Relaxed surfaces of Fe4Pd5B (P1)

Miller indices refer to the conventional cell with roughly a = 4.8 Å, b = 4.8 Å, c = 6.8 Å, alpha = 90.0°, beta = 90.0°, gamma = 120.0°. A slab's termination, or an adsorbate's site, needn't be the most stable one. Unless it was free, the lattice is the bulk crystal's, which may come from another functional.

A (001) slab (2 B, 8 Fe and 10 Pd atoms, net moment 25.9 μB), relaxed in r2SCAN with the first 7 atoms held:
20
Lattice="4.7063 0 0 2.2851 4.2051 0 0 0 25.5327" pbc="T T F"
B 1.578 0.063 10.453
Pd 5.466 1.591 11.556
Pd 3.204 0.11 11.692
Fe 3.092 2.823 11.652
Fe 3.933 1.406 13.841
Pd 1.604 0.002 13.888
Pd 1.529 2.761 13.876
Pd 1.767 0.012 7.241
Fe 4.058 1.466 7.203
Pd 1.655 2.734 7.161
Pd 4.578 0.052 9.296
Fe 2.397 1.568 9.31
Fe 4.602 2.77 9.282
Pd 4.57 0.074 16.001
Fe 2.417 1.589 16.041
Fe 4.565 2.827 15.979
B 1.568 0.083 17.209
Pd 5.426 1.633 18.233
Fe 3.045 2.764 18.226
Pd 3.172 0.124 18.42
